Relaxed point defects in Ga2NaKO4 (I-4)

Each is one defect in a periodic cell, named by the atoms that it adds and removes. Nearby atoms may have rearranged, and its site needn't be the most stable one. Unless it was free, the lattice is the bulk crystal's, which may come from another functional.

O in place of one Na atom (Ga16K8Na7O33, charge -1), loosely relaxed in r2SCAN:
64
Lattice="5.4353 5.4353 -7.5737 5.4353 5.4353 7.5737 5.4353 -5.4353 -7.5737" pbc="T T T"
O 9.198 -0.881 -10.454
O 8.582 -2.152 -9.864
K 10.856 2.556 -9.674
Ga 8.158 0.262 -9.375
O 6.834 -0.663 -8.529
O 12.245 4.584 -8.534
O 6.927 4.623 -8.337
O 9.353 1.005 -8.188
Na 13.571 2.759 -7.707
Ga 5.45 -5.396 -7.581
Ga 10.856 0.086 -7.555
Na 8.138 2.887 -7.254
O 6.293 -3.901 -6.864
O 6.228 1.498 -6.808
O 11.741 1.53 -6.764
O 10.074 4.161 -6.558
Ga 5.49 -2.669 -5.75
K 8.094 0.061 -5.721
Ga 5.436 2.76 -5.724
Ga 10.906 2.767 -5.689
K 13.693 5.403 -5.497
K 8.021 5.556 -5.529
O 4.056 -3.369 -4.873
O 6.917 3.398 -4.868
O 6.762 -1.892 -4.656
O 4.18 1.895 -4.673
O 9.671 1.871 -4.656
O 9.657 7.375 -4.673
O 12.207 3.504 -4.593
Ga 8.232 2.68 -3.817
Na 10.873 5.449 -3.791
Na 5.451 -0.005 -3.699
O 7.37 1.256 -2.994
O 12.787 6.833 -2.995
O 3.589 -1.29 -2.942
O 9.032 -1.25 -2.936
O 8.973 4.112 -2.891
O 7.47 6.784 -2.931
K 5.579 2.838 -2.014
Ga 2.728 -0.045 -1.894
Ga 8.162 0.006 -1.897
K 10.996 2.721 -1.908
Ga 8.14 5.44 -1.901
K 10.916 8.2 -1.85
O 4.056 0.833 -0.95
O 9.44 0.845 -0.865
O 9.409 6.313 -0.88
O 6.886 4.688 -0.771
Na 2.812 2.785 -0.12
Ga 10.851 5.512 -0.062
Ga 5.452 0.027 -0.031
Na 8.255 2.687 0.115
O 6.326 1.446 0.803
O 4.611 4.066 0.849
O 10.114 4.056 0.778
O 10.038 9.458 0.791
K 8.187 5.439 1.75
Ga 5.472 2.739 1.811
O 6.729 3.613 2.831
Na 5.376 5.362 3.648
Ga 8.151 2.818 3.693
Ga 8.066 7.87 3.727
Ga 2.795 2.764 3.769
O 7.213 6.42 4.47

O in place of one Na atom (Ga16K8Na7O33, charge -3), loosely relaxed in r2SCAN:
64
Lattice="5.4353 5.4353 -7.5737 5.4353 5.4353 7.5737 5.4353 -5.4353 -7.5737" pbc="T T T"
O 9.869 0.153 -10.695
O 8.396 -2.019 -9.817
Ga 8.426 -0.027 -9.572
K 10.784 2.388 -9.634
O 12.293 4.547 -8.533
O 6.982 -0.565 -8.407
O 6.975 4.637 -8.291
O 9.345 0.865 -8.048
Ga 5.518 0.157 -7.678
Na 13.561 2.7 -7.682
Ga 5.469 -5.389 -7.582
Na 8.15 2.73 -7.4
O 6.262 -3.904 -6.797
O 11.797 1.438 -6.681
O 6.246 1.558 -6.739
O 10.042 4.066 -6.653
Ga 5.366 -2.622 -5.793
K 8.065 -0.041 -5.801
Ga 10.886 2.709 -5.712
Ga 5.411 2.786 -5.694
K 7.983 5.483 -5.538
K 13.852 5.34 -5.3
O 6.858 3.414 -4.764
O 4.126 1.944 -4.654
O 9.595 1.853 -4.692
O 9.502 7.35 -4.722
O 6.589 -1.923 -4.581
O 12.15 3.48 -4.613
Na 10.771 -0.025 -3.964
Na 10.895 5.436 -3.876
Ga 8.128 -2.67 -3.804
Ga 8.223 2.687 -3.781
Ga 13.497 8.066 -3.845
Na 5.4 0.053 -3.398
O 8.969 -1.201 -3.046
O 12.693 6.653 -2.99
O 3.524 -1.452 -2.919
O 9.006 4.146 -2.918
O 7.333 1.355 -2.842
O 7.516 6.843 -2.777
K 5.471 3.263 -2.387
Ga 2.733 -0.099 -1.941
Ga 8.172 0.011 -1.904
K 10.919 8.251 -1.941
K 11.089 2.835 -1.817
Ga 8.201 5.441 -1.84
O 4.181 0.751 -1.13
O 9.524 0.833 -0.963
O 9.48 6.375 -0.89
O 6.984 4.629 -0.705
Na 2.906 2.766 -0.165
Ga 5.475 -0.028 -0.044
Ga 5.462 5.461 0.023
Na 8.194 2.607 0.113
O 10.168 4.112 0.638
O 10.044 9.464 0.763
O 4.68 3.987 0.872
O 6.281 1.297 0.973
Ga 5.448 2.676 1.893
K 8.229 5.273 1.903
O 9.094 2.334 2.245
O 6.562 3.546 3.059
Ga 8.037 7.935 3.846
O 7.217 6.366 4.432

O in place of one Na atom (Ga16K8Na7O33, charge -2, atomic moments summing to 0.8 μB), loosely relaxed in r2SCAN:
64
Lattice="5.4353 5.4353 -7.5737 5.4353 5.4353 7.5737 5.4353 -5.4353 -7.5737" pbc="T T T"
O 9.827 -0.216 -10.74
O 8.495 -1.917 -9.871
K 10.791 2.474 -9.668
Ga 8.348 0.002 -9.518
O 12.279 4.544 -8.52
O 6.935 -0.594 -8.405
O 6.979 4.638 -8.286
O 9.375 0.888 -8.17
Ga 5.472 -5.385 -7.577
Ga 10.897 0.033 -7.558
Na 8.153 2.743 -7.366
O 6.278 -3.887 -6.821
O 6.223 1.549 -6.728
O 11.767 1.468 -6.715
O 10.04 4.087 -6.646
Ga 5.422 -2.612 -5.784
K 8.072 -0.033 -5.792
Ga 10.882 2.731 -5.709
Ga 5.402 2.795 -5.669
K 7.985 5.483 -5.529
K 13.75 5.345 -5.42
O 3.793 -3.199 -5.186
O 9.594 1.847 -4.718
O 4.106 1.94 -4.654
O 6.833 3.418 -4.729
O 9.538 7.347 -4.711
O 6.635 -1.912 -4.572
O 12.135 3.498 -4.592
Na 10.774 -0.005 -3.891
Ga 8.156 -2.692 -3.788
Ga 8.214 2.666 -3.799
Na 10.879 5.462 -3.834
Na 5.414 0.037 -3.525
O 9.002 -1.259 -2.976
O 12.804 6.701 -2.99
O 3.524 -1.37 -2.944
O 7.358 1.275 -2.917
O 8.995 4.118 -2.925
O 7.453 6.783 -2.851
K 5.524 3.006 -2.169
Ga 2.736 -0.058 -1.911
Ga 8.174 -0.013 -1.892
Ga 8.18 5.42 -1.878
K 10.962 8.234 -1.9
K 11.032 2.824 -1.829
O 4.169 0.794 -1.094
O 9.499 0.835 -0.928
O 9.477 6.354 -0.946
O 6.977 4.64 -0.709
Na 2.85 2.783 -0.202
Ga 10.911 5.586 -0.079
Na 8.143 8.135 -0.124
Ga 5.47 -0.011 -0.039
Na 8.248 2.625 0.198
O 10.134 4.116 0.697
O 4.643 3.99 0.812
O 10.048 9.468 0.773
O 6.297 1.346 0.929
Ga 5.427 2.698 1.852
K 8.199 5.352 1.873
O 6.576 3.585 2.986
Ga 8.06 2.733 3.702
Ga 8.042 7.969 3.835
O 7.209 6.45 4.509

O in place of one Na atom (Ga16K8Na7O33, charge +2, atomic moments summing to 0.9 μB), loosely relaxed in r2SCAN:
64
Lattice="5.4353 5.4353 -7.5737 5.4353 5.4353 7.5737 5.4353 -5.4353 -7.5737" pbc="T T T"
O 9.463 1.765 -12.159
O 10.12 0.685 -11.218
O 9.243 -0.378 -10.891
K 10.809 2.669 -9.454
Ga 8.207 0.249 -9.315
O 7.04 -0.971 -8.554
O 6.89 4.525 -8.496
O 12.264 4.623 -8.524
O 9.402 0.922 -8.12
Na 13.46 2.651 -7.805
Ga 5.544 -0.34 -7.644
Ga 10.897 0.034 -7.416
Na 8.063 2.819 -7.334
O 6.308 -4.194 -6.683
O 6.055 1.161 -6.684
O 10.047 4.024 -6.745
O 11.79 1.409 -6.499
K 13.612 5.325 -5.885
Ga 5.353 2.635 -5.768
Ga 5.507 -2.919 -5.685
Ga 10.827 2.766 -5.674
K 8.136 0.006 -5.607
K 8.155 5.407 -5.494
O 6.996 3.136 -5.146
O 6.65 -2.035 -4.564
O 12.131 3.618 -4.578
O 9.585 7.363 -4.588
O 9.666 1.894 -4.544
O 4.163 1.986 -4.506
Ga 8.175 2.677 -3.798
Ga 8.213 -2.606 -3.743
Na 10.907 5.52 -3.739
Na 5.492 0.027 -3.514
O 8.97 -1.046 -3.116
O 8.833 4.252 -3.056
O 3.584 -1.249 -3.041
O 7.297 1.481 -2.721
O 12.681 6.904 -2.696
O 7.704 7.115 -2.384
K 5.247 3.006 -2.073
K 10.784 2.649 -1.979
Ga 2.732 -0.045 -1.911
Ga 8.16 0.061 -1.885
Ga 8.13 5.422 -1.837
K 10.641 8.168 -1.844
O 4.036 0.861 -0.984
O 9.445 0.768 -0.774
O 6.854 4.661 -0.779
O 9.579 6.031 -0.811
Na 8.002 2.602 -0.16
Ga 5.419 0.022 -0.061
Ga 10.9 10.756 -0.046
Na 2.754 2.592 0.072
O 10.113 3.677 0.736
O 10.023 9.246 0.661
O 6.229 1.392 0.875
O 4.585 3.993 0.861
K 8.368 5.283 1.775
Ga 5.413 2.694 1.873
O 6.735 3.551 2.842
Ga 7.912 7.841 3.498
Na 5.463 5.4 3.639
Ga 8.003 2.805 3.903
O 7.239 6.609 4.599

O in place of one Ga atom (Ga15K8Na8O33, charge +1, atomic moments summing to 1.7 μB), loosely relaxed in r2SCAN:
64
Lattice="5.4353 5.4353 -7.5737 5.4353 5.4353 7.5737 5.4353 -5.4353 -7.5737" pbc="T T T"
O 9.591 1.883 -12.232
Na 10.85 0.065 -11.072
O 8.918 -1.349 -10.443
Ga 8.06 0.019 -9.535
K 10.74 2.825 -9.488
O 6.775 -0.784 -8.493
O 9.392 0.821 -8.532
O 12.339 4.604 -8.433
O 7.2 4.399 -8.23
Ga 10.838 -0.005 -7.703
Na 13.381 2.596 -7.727
Ga 10.886 5.427 -7.579
Na 8.243 2.554 -7.372
O 11.592 1.407 -6.768
O 10.047 4.023 -6.724
O 6.641 -3.46 -6.635
O 6.244 1.369 -6.642
K 8.182 -0.129 -5.835
K 8.006 5.373 -5.765
Ga 10.831 2.708 -5.704
Ga 5.362 -2.568 -5.615
Ga 5.46 2.626 -5.592
K 13.629 5.363 -5.622
O 9.465 1.877 -4.755
O 12.125 3.477 -4.659
O 9.456 7.399 -4.732
O 4.086 1.903 -4.625
O 6.624 -1.752 -4.515
O 6.683 3.415 -4.472
Na 10.862 5.484 -3.956
Na 5.173 -0.048 -3.89
Na 10.874 0.044 -3.93
Ga 8.119 -2.629 -3.787
Ga 13.504 2.681 -3.731
Ga 8.291 2.811 -3.689
O 3.436 -1.257 -3.098
O 9.092 4.34 -3.056
O 12.707 6.7 -3.065
O 9.004 -1.158 -3.004
O 7.305 6.874 -2.86
O 8.005 1.713 -2.188
K 5.527 2.674 -2.029
Ga 8.195 5.523 -1.964
Ga 2.712 -0.055 -1.892
Ga 8.25 -0.046 -1.783
K 10.916 8.268 -1.841
K 10.726 2.578 -1.624
O 4.142 0.769 -1.055
O 6.837 4.679 -1.033
O 9.403 6.34 -0.837
O 9.646 0.374 -0.381
Na 2.888 2.784 -0.418
Na 7.926 2.805 -0.048
Ga 10.81 5.461 -0.036
O 10.557 10.436 0.295
O 4.639 3.934 0.655
O 9.919 9.204 0.702
O 9.949 4.046 0.835
O 6.255 1.366 0.923
Ga 5.367 2.71 1.828
K 8.069 5.484 1.839
O 6.656 3.555 2.838
Ga 8.08 2.709 3.681
O 7.251 6.712 4.751

O in place of one Ga atom (Ga15K8Na8O33, charge -1), loosely relaxed in r2SCAN:
64
Lattice="5.4353 5.4353 -7.5737 5.4353 5.4353 7.5737 5.4353 -5.4353 -7.5737" pbc="T T T"
O 9.617 1.924 -12.337
Na 10.875 0.09 -11.406
Ga 13.535 2.694 -11.376
Ga 8.102 -2.717 -11.261
O 8.961 -1.283 -10.439
K 10.699 2.76 -9.574
Ga 8.109 0.079 -9.523
O 6.74 -0.715 -8.597
O 12.253 4.504 -8.482
O 9.411 0.813 -8.431
O 7.354 4.252 -8.374
Na 13.407 2.586 -7.785
O 15.752 4.927 -7.696
Ga 10.847 0.012 -7.562
Na 8.3 2.589 -7.299
O 6.231 1.441 -6.69
O 11.646 1.45 -6.704
O 6.737 -3.335 -6.641
O 10.1 4.106 -6.632
K 7.915 5.448 -6.056
K 8.041 -0.169 -5.722
Ga 5.426 2.737 -5.685
Ga 10.867 2.758 -5.66
Ga 5.545 -2.526 -5.603
K 13.532 5.429 -5.595
O 9.461 1.877 -4.828
O 9.521 7.286 -4.659
O 4.134 2.008 -4.605
O 6.695 3.55 -4.612
O 12.113 3.518 -4.554
O 6.587 -1.736 -4.237
Ga 8.185 2.727 -3.798
Na 10.801 5.385 -3.693
Na 5.394 0.166 -3.585
O 3.555 -1.155 -3.277
O 12.796 6.758 -3.08
O 9.06 -1.314 -2.979
O 7.287 6.707 -2.892
O 7.478 1.316 -2.802
O 9.01 4.054 -2.819
Ga 8.119 -0.159 -1.926
Ga 2.773 -0.118 -1.928
K 5.552 2.816 -1.95
Ga 8.155 5.413 -1.9
K 10.988 8.257 -1.791
K 10.846 2.427 -1.379
O 4.213 0.803 -1.154
O 9.424 6.322 -0.922
O 6.897 4.657 -0.778
O 9.278 0.424 -0.468
Na 2.898 2.812 -0.355
Ga 5.456 0.006 -0.051
Ga 10.817 5.489 -0.04
Na 8.057 2.878 0.33
O 6.255 1.439 0.809
O 4.59 3.986 0.807
O 9.73 9.267 0.77
O 10.012 4.129 0.911
Ga 5.36 2.67 1.867
K 8.159 5.554 1.955
O 6.714 3.541 2.772
Ga 8.17 2.769 3.651
Na 5.454 5.432 3.668
O 7.305 6.707 4.728

O in place of one Ga atom (Ga15K8Na8O33, charge -3), loosely relaxed in r2SCAN:
64
Lattice="5.4353 5.4353 -7.5737 5.4353 5.4353 7.5737 5.4353 -5.4353 -7.5737" pbc="T T T"
O 9.579 1.865 -12.265
O 9.048 -1.274 -10.343
Ga 8.168 0.039 -9.399
K 10.728 2.719 -9.421
O 12.359 4.563 -8.565
O 6.9 -0.846 -8.404
O 9.442 0.795 -8.292
O 7.24 4.424 -8.209
Ga 5.466 0 -7.571
Ga 10.997 5.395 -7.6
Na 8.2 2.593 -7.326
O 11.742 1.38 -6.659
O 10.195 3.961 -6.748
O 6.297 1.341 -6.634
K 14.07 5.544 -6.459
O 7.104 -3.185 -5.888
K 8.078 5.333 -5.914
K 8.083 -0.24 -5.659
Ga 5.332 2.58 -5.608
Ga 10.968 2.72 -5.635
Ga 5.498 -2.437 -5.341
O 9.564 1.852 -4.803
O 6.662 3.531 -4.683
O 9.603 7.119 -4.622
O 12.195 3.535 -4.519
O 4.271 1.849 -4.242
Ga 7.977 -2.877 -4.074
O 6.414 -1.654 -3.945
Ga 8.13 2.641 -3.902
Na 5.403 5.404 -3.849
Na 10.945 5.46 -3.764
Ga 13.557 8.116 -3.815
Ga 2.771 2.744 -3.655
Na 10.792 0.089 -3.589
Na 5.261 0.101 -3.355
O 7.255 1.111 -3.363
O 9 -1.452 -3.286
O 3.469 -1.248 -3.105
O 8.968 4.096 -3.114
O 7.25 6.659 -2.929
O 12.76 6.796 -2.799
Ga 8.021 -0.201 -2.322
Ga 8.186 5.355 -2.024
K 5.711 2.695 -1.915
Ga 2.74 -0.091 -1.824
K 10.801 2.719 -1.723
O 9.518 0.549 -1.47
K 10.775 8.461 -1.514
O 4.243 0.759 -1.06
O 9.561 6.119 -1.061
O 8.647 1.687 -0.999
O 6.945 4.666 -0.814
Na 7.983 7.915 -0.319
Na 2.875 2.708 -0.205
Ga 5.472 5.391 0.061
Na 7.983 3.035 0.525
O 4.67 3.886 0.797
O 9.572 8.751 0.877
O 6.288 1.318 0.971
O 10.088 4.08 0.989
Ga 5.372 2.598 1.947
K 8.246 5.588 2.084
O 6.782 3.493 2.754
O 7.343 6.765 4.826

O in place of one Ga atom (Ga15K8Na8O33, charge +2, atomic moments summing to 2.5 μB), loosely relaxed in r2SCAN:
64
Lattice="5.4353 5.4353 -7.5737 5.4353 5.4353 7.5737 5.4353 -5.4353 -7.5737" pbc="T T T"
O 9.578 1.92 -12.241
Na 10.829 0.095 -10.992
O 8.93 -1.352 -10.464
Ga 8.048 0.003 -9.554
K 10.78 2.82 -9.443
O 9.403 0.812 -8.594
O 6.797 -0.792 -8.464
O 7.239 4.289 -8.396
O 12.338 4.634 -8.39
Ga 10.835 0.006 -7.73
Na 13.35 2.596 -7.701
Ga 10.876 5.453 -7.532
Na 8.306 2.521 -7.41
O 11.563 1.436 -6.81
O 6.567 -3.564 -6.686
O 6.275 1.401 -6.691
O 10.035 4.049 -6.688
K 8.19 -0.115 -5.822
Ga 10.83 2.71 -5.703
K 8.003 5.388 -5.698
Ga 5.374 -2.563 -5.622
K 13.615 5.394 -5.588
Ga 5.515 2.54 -5.523
O 9.429 7.437 -4.765
O 9.497 1.876 -4.716
O 12.162 3.463 -4.698
O 4.096 1.853 -4.623
O 6.606 -1.731 -4.523
O 6.7 3.399 -4.442
Na 10.866 5.467 -4.046
Na 5.124 -0.106 -3.874
Na 10.867 0.051 -3.909
Ga 8.089 -2.622 -3.807
Ga 13.522 2.684 -3.744
Ga 8.318 2.82 -3.672
O 9.107 4.366 -3.071
O 12.678 6.656 -3.104
O 3.411 -1.331 -2.977
O 8.974 -1.145 -3.004
O 7.312 6.877 -2.866
O 8.04 1.742 -2.151
K 5.533 2.689 -2.007
Ga 8.21 5.541 -1.962
K 10.866 8.191 -1.958
Ga 2.769 0.019 -1.913
Ga 8.154 -0.029 -1.849
K 10.752 2.619 -1.666
O 4.133 0.816 -1.003
O 6.847 4.694 -1.046
O 9.397 6.352 -0.802
O 9.705 0.313 -0.394
Na 2.89 2.826 -0.352
Na 7.912 2.866 -0.027
Ga 10.821 5.461 -0.033
O 10.543 10.348 0.27
O 4.653 3.958 0.65
O 9.956 4.05 0.84
O 9.903 9.201 0.763
O 6.261 1.39 0.952
Ga 5.365 2.745 1.836
K 8.031 5.49 1.786
O 6.646 3.577 2.876
Ga 8.054 2.686 3.691
O 7.258 6.715 4.733

O in place of one Ga atom (Ga15K8Na8O33, charge -2, atomic moments summing to 0.8 μB), loosely relaxed in r2SCAN:
64
Lattice="5.4353 5.4353 -7.5737 5.4353 5.4353 7.5737 5.4353 -5.4353 -7.5737" pbc="T T T"
O 9.694 1.889 -12.211
Ga 8.157 -2.7 -11.264
O 8.994 -1.28 -10.372
Ga 8.145 0.054 -9.427
K 10.748 2.634 -9.445
O 6.809 -0.807 -8.496
O 12.33 4.478 -8.549
O 9.385 0.784 -8.269
O 7.244 4.418 -8.304
Na 8.191 2.629 -7.34
O 11.712 1.431 -6.659
O 10.151 4.034 -6.741
O 6.251 1.387 -6.649
K 7.975 5.37 -6.022
O 7.18 -3.056 -5.866
K 13.649 5.423 -5.81
K 8.057 -0.177 -5.704
Ga 5.348 2.703 -5.667
Ga 10.913 2.766 -5.652
Ga 5.563 -2.366 -5.266
O 9.537 1.871 -4.801
O 6.714 3.529 -4.654
O 9.697 7.024 -4.689
O 12.156 3.565 -4.543
O 4.21 1.918 -4.398
O 6.522 -1.552 -3.85
Ga 8.141 2.643 -3.855
Na 5.439 5.391 -3.934
Na 10.84 -0.001 -3.835
Na 10.875 5.391 -3.561
Na 5.214 0.22 -3.46
O 9.081 -1.481 -3.373
O 3.537 -1.228 -3.169
O 7.288 1.16 -3.149
O 7.3 6.607 -3.041
O 12.785 6.788 -2.888
O 8.958 3.941 -2.804
Ga 7.796 -0.478 -2.504
Ga 8.149 5.378 -1.961
Ga 2.744 -0.096 -1.91
K 5.636 2.774 -1.94
K 10.895 2.534 -1.556
O 9.426 0.362 -1.5
K 10.787 8.456 -1.547
O 4.207 0.797 -1.14
O 9.465 6.199 -0.953
O 6.893 4.688 -0.783
O 8.997 1.182 -0.544
Na 2.944 2.789 -0.199
Ga 5.522 -0.026 -0.117
Na 8.072 8.057 -0.091
Ga 10.865 5.462 0.002
Ga 5.438 5.424 0.095
Na 8.033 2.988 0.401
O 6.288 1.431 0.707
O 4.65 3.947 0.886
O 9.743 9.133 0.869
O 10.132 4.078 1.015
Ga 5.425 2.571 1.882
K 8.223 5.558 2.011
O 6.85 3.443 2.679
Ga 2.669 2.495 3.435
Ga 8.179 2.7 3.734
O 7.308 6.71 4.694

K in place of one O atom (Ga16K9Na8O31, charge +3), loosely relaxed in r2SCAN:
64
Lattice="5.4353 5.4353 -7.5737 5.4353 5.4353 7.5737 5.4353 -5.4353 -7.5737" pbc="T T T"
O 9.704 1.78 -12.136
Na 10.773 -0.023 -11.01
Ga 13.644 2.906 -11.005
O 8.909 -1.534 -10.277
Ga 8.047 -0.142 -9.428
K 10.802 2.795 -9.148
O 6.845 4.52 -8.655
O 9.366 0.757 -8.509
O 6.831 -1.041 -8.313
Ga 10.845 0.018 -7.639
Ga 5.487 -0.119 -7.402
Na 8.15 2.692 -7.435
K 6.075 -3.529 -6.975
O 6.341 1.394 -6.786
O 11.642 1.479 -6.844
O 10.01 4.089 -6.699
O 4.741 -1.405 -6.275
K 13.709 5.344 -5.867
Ga 5.418 2.674 -5.83
Ga 10.893 2.75 -5.758
K 8.136 -0.06 -5.647
K 8.132 5.568 -5.649
O 9.571 1.952 -4.756
O 6.663 3.618 -4.829
O 4.216 1.906 -4.663
O 12.218 3.518 -4.727
Ga 5.048 -1.997 -4.584
O 9.447 7.552 -4.539
Na 10.905 5.436 -4.25
O 6.721 -1.578 -4.039
Ga 8.142 2.854 -3.995
Ga 13.518 7.912 -3.83
Na 5.482 0.428 -3.405
O 3.671 -1.404 -3.221
O 8.903 4.368 -3.22
O 12.745 6.429 -3.106
O 7.469 1.433 -3.011
O 9.277 -1.188 -2.471
O 7.425 6.971 -2.518
K 10.808 2.824 -2.35
Ga 2.727 -0.107 -2.129
K 5.598 2.73 -1.954
Ga 8.145 0.233 -1.856
Ga 8.179 5.406 -1.879
K 10.897 7.607 -1.948
O 4.045 0.733 -1.127
O 6.875 -0.634 -0.884
O 6.837 4.598 -0.905
Ga 10.471 10.192 -0.857
O 9.557 0.938 -0.799
O 9.434 5.958 -0.671
Na 3.254 2.911 -0.567
Na 8.072 7.968 -0.215
Ga 5.39 0.046 -0.019
Na 8.07 2.859 0.295
O 9.93 9.138 0.506
O 4.648 4.053 0.872
O 6.124 1.39 1.001
K 8.088 5.524 1.833
Ga 5.361 2.766 1.952
O 6.775 3.46 2.917
Na 5.466 5.438 3.541
Ga 8.171 8.089 3.72
O 7.3 6.601 4.459

K in place of one O atom (Ga16K9Na8O31, charge +2, atomic moments summing to 0.6 μB), loosely relaxed in r2SCAN:
64
Lattice="5.4353 5.4353 -7.5737 5.4353 5.4353 7.5737 5.4353 -5.4353 -7.5737" pbc="T T T"
O 9.7 1.782 -12.159
Na 10.784 -0.009 -11.047
Ga 13.643 2.898 -11.03
O 8.924 -1.52 -10.287
Ga 8.051 -0.132 -9.441
K 10.796 2.793 -9.17
O 6.872 4.533 -8.57
O 9.372 0.759 -8.509
O 12.309 4.772 -8.45
O 6.834 -1.031 -8.327
Ga 10.851 0.013 -7.64
Ga 5.482 -0.112 -7.417
Na 8.15 2.698 -7.443
K 6.068 -3.528 -6.969
O 6.341 1.397 -6.785
O 11.645 1.481 -6.848
O 10.014 4.087 -6.693
O 4.716 -1.413 -6.325
K 13.702 5.339 -5.855
Ga 5.41 2.675 -5.826
Ga 10.894 2.747 -5.754
K 8.14 -0.061 -5.66
K 8.125 5.553 -5.661
O 9.573 1.942 -4.752
O 6.655 3.614 -4.812
O 4.214 1.898 -4.654
O 12.211 3.513 -4.71
Ga 5.038 -1.98 -4.611
O 9.467 7.514 -4.535
Na 10.897 5.436 -4.246
O 6.727 -1.571 -4.06
Ga 8.139 2.843 -3.99
Ga 13.516 7.924 -3.836
Na 5.476 0.419 -3.401
O 3.666 -1.393 -3.219
O 8.908 4.356 -3.217
O 12.74 6.425 -3.125
O 7.461 1.425 -3.008
O 9.28 -1.191 -2.471
O 7.408 6.953 -2.545
K 10.799 2.813 -2.334
Ga 2.728 -0.112 -2.095
K 10.918 7.637 -1.956
Ga 8.139 0.218 -1.85
K 5.608 2.742 -1.947
Ga 8.184 5.409 -1.885
O 4.06 0.758 -1.119
O 6.862 4.595 -0.881
O 9.521 0.949 -0.768
Ga 10.476 10.207 -0.834
O 9.443 5.995 -0.695
Na 3.237 2.908 -0.576
Na 8.067 7.982 -0.244
Ga 5.396 0.048 -0.019
Na 8.095 2.837 0.299
O 9.909 9.136 0.522
O 4.643 4.038 0.852
O 6.147 1.389 0.998
K 8.089 5.526 1.836
Ga 5.361 2.758 1.947
O 6.763 3.476 2.913
Na 5.467 5.427 3.582
Ga 8.172 8.085 3.732
O 7.3 6.607 4.489

Na in place of one O atom (Ga16K8Na9O31, charge +1), relaxed in r2SCAN:
64
Lattice="5.4353 5.4353 -7.5737 5.4353 5.4353 7.5737 5.4353 -5.4353 -7.5737" pbc="T T T"
Na 10.3 -0.524 -12.314
O 9.803 1.782 -12.019
Ga 8.312 2.69 -11.306
O 9.031 -1.237 -10.567
Na 10.867 0.409 -10.242
Ga 8.136 -0.019 -9.462
K 10.881 2.852 -9.225
O 6.871 -0.961 -8.53
O 12.272 4.769 -8.48
O 9.474 0.763 -8.431
O 6.795 4.79 -8.362
Na 13.584 2.742 -7.702
Ga 5.481 -0.178 -7.588
Na 8.146 2.744 -7.536
Na 8.331 -2.498 -7.432
Ga 10.879 0.068 -7.411
O 6.299 1.334 -6.849
O 10.077 4.113 -6.76
O 11.743 1.55 -6.722
Ga 5.486 -3.168 -5.932
Ga 5.451 2.632 -5.893
K 13.391 5.584 -5.872
K 8.139 5.571 -5.796
Ga 10.888 2.834 -5.694
K 8.011 -0.049 -5.505
O 7.196 -2.61 -5.394
O 6.737 3.549 -4.893
O 4.192 1.972 -4.709
O 9.572 1.963 -4.739
O 12.169 3.639 -4.627
O 9.844 7.223 -4.498
Ga 8.104 2.758 -3.919
Ga 8.282 8.043 -3.909
Ga 13.605 2.749 -3.848
Na 5.218 0.183 -3.64
Na 10.909 5.412 -3.597
O 8.863 -1.251 -3.125
O 7.267 1.294 -3.115
O 8.873 4.142 -2.944
O 12.815 6.763 -2.868
O 3.572 -1.284 -2.812
O 7.416 6.893 -2.756
K 10.858 2.642 -2.129
Ga 8.117 0.046 -2.029
Ga 2.644 0.05 -1.907
K 5.475 2.737 -1.918
Ga 8.177 5.46 -1.871
K 10.852 8.23 -1.884
O 9.386 0.855 -0.987
O 3.919 0.94 -0.891
O 6.756 4.73 -0.922
O 9.49 6.147 -0.802
Ga 5.38 0.139 -0.069
Na 8.173 2.802 -0.145
Ga 10.774 0.168 0.081
O 6.206 1.637 0.648
O 9.97 9.429 0.776
O 10.147 3.826 0.904
O 4.701 4.19 1.202
K 8.241 5.446 1.822
Ga 5.552 2.729 1.976
O 6.948 3.493 2.889
Na 5.433 5.405 3.522
O 7.363 6.682 4.455

Na in place of one O atom (Ga16K8Na9O31, charge +3), loosely relaxed in r2SCAN:
64
Lattice="5.4353 5.4353 -7.5737 5.4353 5.4353 7.5737 5.4353 -5.4353 -7.5737" pbc="T T T"
Na 10.793 0.196 -13.404
O 9.771 1.699 -12.12
Ga 13.679 2.901 -11.014
Na 10.814 0.091 -10.546
O 8.935 -1.556 -10.244
Ga 8.083 -0.118 -9.465
K 10.831 2.843 -9.16
O 6.84 4.439 -8.75
O 9.438 0.775 -8.575
O 6.827 -0.922 -8.387
O 12.323 4.799 -8.447
Ga 10.845 0.036 -7.581
Ga 5.485 -0.112 -7.423
Na 8.163 2.72 -7.402
O 6.332 1.411 -6.786
O 11.649 1.49 -6.786
O 10.042 4.101 -6.669
O 4.763 -1.46 -6.367
K 13.472 5.37 -5.88
Ga 5.439 2.681 -5.821
K 8.215 5.708 -5.77
Ga 10.889 2.76 -5.7
K 8.11 -0.032 -5.643
O 6.708 3.719 -4.91
Ga 5.169 -2.108 -4.739
O 4.221 1.934 -4.678
O 9.533 1.969 -4.748
O 12.2 3.523 -4.654
O 9.542 7.541 -4.479
O 6.762 -1.589 -4.058
Na 10.859 5.37 -4.061
Ga 8.131 2.904 -3.969
Ga 13.584 7.926 -3.86
Na 5.472 0.405 -3.47
O 3.737 -1.416 -3.296
O 12.799 6.437 -3.169
O 8.939 4.345 -3.129
O 7.429 1.474 -2.995
O 7.419 6.96 -2.563
O 9.278 -1.171 -2.467
Ga 2.73 -0.157 -2.195
K 10.841 2.736 -2.147
K 10.958 7.605 -1.972
Ga 8.137 0.264 -1.85
K 5.562 2.677 -1.765
Ga 8.191 5.436 -1.849
O 3.991 0.675 -1.126
O 6.81 4.646 -0.918
O 9.533 0.924 -0.738
O 9.424 6.037 -0.642
Na 3.031 2.887 -0.483
Ga 5.373 0.038 -0.052
Na 8.106 8.02 -0.147
Na 8.253 2.846 0.231
O 9.993 9.295 0.59
O 6.087 1.464 0.86
O 4.615 4.083 0.915
K 8.135 5.509 1.829
Ga 5.39 2.772 1.936
O 6.839 3.442 2.854
Na 5.471 5.444 3.467
Ga 8.177 8.086 3.748
O 7.31 6.56 4.402
Ga 5.057 4.79 6.654
